Relaxed crystal structures

Ba4Ti11O26 (P1), relaxed in r2SCAN:
{"group": "P1", "cell": {"a": 7.789, "b": 7.837, "c": 9.935, "alpha": 76.2, "beta": 66.98, "gamma": 75.75}, "sites": [["Ba", "1a", 0, 0, 0], ["Ba", "1a", 0.209, 0.2, 0.4702], ["Ba", "1a", 0.4931, 0.9852, 0.9962], ["Ba", "1a", 0.7141, 0.2058, 0.4574], ["Ti", "1a", 0.1048, 0.3516, 0.1377], ["Ti", "1a", 0.1154, 0.8699, 0.3196], ["Ti", "1a", 0.236, 0.4556, 0.8053], ["Ti", "1a", 0.3656, 0.5852, 0.4659], ["Ti", "1a", 0.4566, 0.7777, 0.6848], ["Ti", "1a", 0.5772, 0.3563, 0.1315], ["Ti", "1a", 0.6135, 0.8746, 0.3278], ["Ti", "1a", 0.7197, 0.4558, 0.8031], ["Ti", "1a", 0.8381, 0.6148, 0.0128], ["Ti", "1a", 0.8631, 0.5858, 0.4669], ["Ti", "1a", 0.9629, 0.7726, 0.6771], ["O", "1a", 0.0705, 0.118, 0.2489], ["O", "1a", 0.0956, 0.5737, 0.9952], ["O", "1a", 0.0962, 0.6366, 0.4788], ["O", "1a", 0.2167, 0.2549, 0.9437], ["O", "1a", 0.2154, 0.8061, 0.1505], ["O", "1a", 0.2335, 0.7109, 0.6659], ["O", "1a", 0.3345, 0.379, 0.6189], ["O", "1a", 0.3398, 0.3243, 0.1497], ["O", "1a", 0.3536, 0.9089, 0.8194], ["O", "1a", 0.3615, 0.8374, 0.3512], ["O", "1a", 0.4626, 0.4457, 0.3235], ["O", "1a", 0.4698, 0.5142, 0.791], ["O", "1a", 0.4959, 0.9585, 0.5196], ["O", "1a", 0.6033, 0.6197, 0.4702], ["O", "1a", 0.6213, 0.1037, 0.2331], ["O", "1a", 0.6118, 0.5734, 0.9952], ["O", "1a", 0.7019, 0.2539, 0.9406], ["O", "1a", 0.7284, 0.7682, 0.1495], ["O", "1a", 0.7326, 0.7105, 0.6682], ["O", "1a", 0.8315, 0.3802, 0.1324], ["O", "1a", 0.8446, 0.3773, 0.6195], ["O", "1a", 0.8567, 0.8306, 0.3556], ["O", "1a", 0.8571, 0.8419, 0.8579], ["O", "1a", 0.9627, 0.5092, 0.8092], ["O", "1a", 0.9794, 0.4521, 0.3226], ["O", "1a", 0.9763, 0.9721, 0.5468]]}

Mg2TiSnO6 (R3), relaxed in r2SCAN:
{"group": "R3", "cell": {"a": 5.165, "c": 13.983}, "sites": [["Mg", "3a", 0, 0, 0.357], ["Mg", "3a", 0, 0, 0.6465], ["Ti", "3a", 0, 0, 0.1485], ["Sn", "3a", 0, 0, 0.8585], ["O", "9b", 0.2948, -0.0007, 0.2511], ["O", "9b", 0.6792, 0.975, 0.756]]}

Mg2TiSnO6 (R-3), relaxed in r2SCAN:
{"group": "R-3", "cell": {"a": 5.161, "c": 27.982}, "sites": [["Mg", "6c", 0, 0, 0.0706], ["Mg", "6c", 0, 0, 0.4258], ["Ti", "6c", 0, 0, 0.3219], ["Sn", "6c", 0, 0, 0.1764], ["O", "18f", 0.0153, 0.3734, 0.0393], ["O", "18f", 0.0322, 0.367, 0.5418]]}

CaYScTiO6 (Pc), relaxed in r2SCAN:
{"group": "Pn", "cell": {"a": 5.383, "b": 5.619, "c": 7.739, "beta": 89.89}, "sites": [["Y", "2a", 0.984, 0.8164, 0.25], ["Ca", "2a", 0.0145, 0.699, 0.7485], ["Ti", "2a", 0.0009, 0.2546, -0.0006], ["Sc", "2a", 0.5002, 0.7431, -0.0013], ["O", "2a", 0.0972, 0.2108, 0.2397], ["O", "2a", 0.8863, 0.2869, 0.7567], ["O", "2a", 0.7159, 0.0499, 0.0485], ["O", "2a", 0.3022, 0.4351, 0.9416], ["O", "2a", 0.2009, 0.9654, 0.9426], ["O", "2a", 0.8223, 0.549, 0.0575]]}

Ca2HfTiO6 (Pc), relaxed in r2SCAN:
{"group": "Pc", "cell": {"a": 7.786, "b": 5.473, "c": 5.632, "beta": 89.33}, "sites": [["Ca", "2a", 0.2354, 0.7406, 0.054], ["Ca", "2a", 0.7615, 0.7589, 0.9581], ["Ti", "2a", 0.002, 0.7534, 0.5241], ["Hf", "2a", 0.5004, 0.7494, 0.5025], ["O", "2a", 0.2405, 0.8398, 0.4688], ["O", "2a", 0.7599, 0.6605, 0.5274], ["O", "2a", 0.0451, 0.4568, 0.2828], ["O", "2a", 0.9571, 0.0341, 0.7072], ["O", "2a", 0.448, 0.4383, 0.3112], ["O", "2a", 0.5515, 0.0597, 0.6946]]}

Ca2HfTiO6 (R-3), relaxed in r2SCAN:
{"group": "R-3", "cell": {"a": 5.421, "c": 30.238}, "sites": [["Ca", "6c", 0, 0, 0.0671], ["Ca", "6c", 0, 0, 0.4287], ["Ti", "6c", 0, 0, 0.3237], ["Hf", "6c", 0, 0, 0.1747], ["O", "18f", 0.0066, 0.3963, 0.0367], ["O", "18f", 0.0214, 0.3899, 0.5392]]}
